Relaxed surfaces of FeAl2 (I4/mmm)

Miller indices refer to the conventional cell with roughly a = 3.0 Å, c = 8.2 Å. A slab's termination, or an adsorbate's site, needn't be the most stable one. Unless it was free, the lattice is the bulk crystal's, which may come from another functional.

A (001) slab (12 Al and 6 Fe atoms), relaxed in r2SCAN:
18
Lattice="4.2431 0 0 0 4.2353 0 0 0 25.1813" pbc="T T F"
Al 0 0 7.032
Al 2.122 2.118 7.032
Fe 2.122 0 8.308
Fe 0 2.118 8.308
Al 0 0 9.641
Al 2.122 2.118 9.641
Al 2.122 0 11.29
Al 0 2.118 11.29
Fe 0 0 12.591
Fe 2.122 2.118 12.591
Al 2.122 0 13.891
Al 0 2.118 13.891
Al 0 0 15.54
Al 2.122 2.118 15.54
Fe 2.122 0 16.873
Fe 0 2.118 16.873
Al 0 0 18.15
Al 2.122 2.118 18.15
